Relaxed structures from a DFT study of the reaction O-Hf(C5H5)(NMe2)(OH)* + H2O → O-Hf(C5H5)(OH)2* + HNMe2 (co-reactant's ligand exchange; following O-H* + HfCp(NMe2)3 → O-Hf(C5H5)(NMe2)2* + HNMe2 and then O-Hf(C5H5)(NMe2)2* + H2O → O-Hf(C5H5)(NMe2)(OH)* + HNMe2; the grafted Hf is bonded to one O of the surface) on α-cristobalite SiO2(101) with 4.9 single silanols per nm²

They can include metastable forms and reference structures, such as a clean host or a free molecule. Learned potentials proposed many of the starting structures, and made any amorphous part.

A slab (C5H22HfO66Si32), relaxed in r2SCAN+rVV10 with the first 40 atoms held:
126
Lattice="12.8567 0 0 -2.0524 12.6918 0 0 0 25" pbc="T T F"
H 7.08 2.814 6
H 3.353 5.987 6
H -0.375 9.16 6
H 8.755 12.333 6
H 1.73 0.184 6.474
H 10.859 3.357 6.474
H 7.132 6.53 6.474
H 3.405 9.703 6.474
O 5.86 1.102 7.332
O 2.133 4.275 7.332
O 11.262 7.448 7.332
O 7.535 10.621 7.332
Si 6.589 2.542 7.355
Si 2.862 5.715 7.355
Si -0.866 8.888 7.355
Si 8.264 12.061 7.355
Si 2.254 0.294 7.843
O 9.266 0.518 7.774
Si 11.383 3.467 7.843
O 5.539 3.691 7.774
Si 7.656 6.64 7.843
O 1.812 6.864 7.774
Si 3.929 9.813 7.843
O 10.942 10.037 7.774
O 0 2.816 7.898
O 9.129 5.989 7.898
O 5.402 9.162 7.898
O 1.675 12.335 7.898
Si 5.232 0.017 8.345
O 2.383 1.84 8.29
Si 1.505 3.19 8.345
O 11.512 5.013 8.29
Si 10.634 6.363 8.345
O 7.785 8.186 8.29
Si 6.907 9.536 8.345
O 4.058 11.358 8.29
O 7.806 2.577 8.414
O 4.078 5.75 8.414
O 0.351 8.923 8.414
O 9.48 12.096 8.414
Si 9.111 1.722 8.847
Si 10.77 11.236 8.846
O 10.408 2.682 8.861
Si 5.378 4.892 8.854
O 6.679 5.849 8.864
Si 1.648 8.063 8.85
O 2.953 9.018 8.867
O -0.774 12.182 8.868
O 5.265 0.639 9.838
O 1.548 3.823 9.828
O 10.69 7.019 9.815
O 6.897 10.155 9.84
O 8.973 1.147 10.347
O 1.45 7.464 10.338
O 10.471 10.657 10.322
O 5.197 4.319 10.356
O 0.191 2.082 11.239
O 9.231 5.328 11.174
Si 10.025 6.735 11.248
O 1.812 11.634 11.239
Si 4.639 0.363 11.301
Si 0.927 3.524 11.282
Si 6.311 9.927 11.325
O 5.524 8.509 11.358
O -0.127 4.696 11.646
O 9 7.924 11.607
O 3.616 1.555 11.68
O 5.316 11.127 11.735
O -0.317 10.117 11.803
Si 11.075 10.787 11.813
Si 9.484 1.384 11.865
Si 5.706 4.498 11.884
Si 1.941 7.65 11.868
O 10.943 0.747 12.128
O 7.191 3.898 12.086
O 3.418 7.036 12.083
O 9.615 2.954 12.225
Si 8.731 4.298 12.326
O 5.807 6.06 12.292
O 2.052 9.208 12.269
Si 1.165 10.564 12.27
O -1.617 12.333 12.252
O 5.801 0.374 12.426
Si 12.507 1.048 12.373
O 2.089 3.558 12.403
O 11.182 6.714 12.377
Si 4.946 7.419 12.407
O 7.521 9.942 12.396
O 8.409 0.668 12.817
Si 3.407 2.703 12.809
O 4.691 3.69 12.847
Si -0.36 5.852 12.753
O 0.912 6.85 12.83
Si 8.805 9.038 12.765
O 10.11 9.995 12.847
Si 5.131 12.313 12.83
O 1.126 11.199 13.737
O -0.091 1.707 13.842
O 8.935 5.013 13.782
O 5.028 8.022 13.93
H 0.831 1.71 14.14
H 9.829 4.953 14.146
O -0.711 5.179 14.196
O 8.471 8.307 14.18
O 3.05 2.077 14.258
H 8.715 7.376 14.253
H 5.919 8.17 14.274
H -0.325 4.316 14.38
O 5.071 11.806 14.357
H 4.526 11.038 14.624
H 3.672 1.496 14.745
H 3.739 9.124 14.996
O 3.352 9.956 15.304
H 5.546 0.367 15.431
H -1.327 10.763 15.442
Hf 1.823 11.117 15.549
O 4.626 0.248 15.705
H 0.046 8.541 16.049
C -0.569 10.677 16.208
C 0.157 9.505 16.526
H 1.613 0.056 17.023
C -0.1 11.722 17.037
C 1.072 9.824 17.56
C 0.915 11.194 17.875
H 1.78 9.145 18.011
H 1.48 11.749 18.609
